Relaxed structures from a DFT study of the gas-phase silylation TiF4 + Si2Cl6 → Ti(SiCl3)F3 + SiCl3F

They can include metastable forms and fragments. Learned potentials proposed many of the starting structures.

A free molecule (3 Cl, 3 F, 1 Si and 1 Ti atoms, singlet), relaxed in ωB97X-D3(BJ):
8
pbc="F F F"
Ti 1.056 -0.663 -0.596
Cl -0.78 2.541 0.068
Si -0.878 0.553 0.496
Cl -2.645 -0.188 -0.196
Cl -0.803 0.305 2.516
F 0.806 -2.315 -0.092
F 0.794 -0.355 -2.294
F 2.451 0.122 0.099
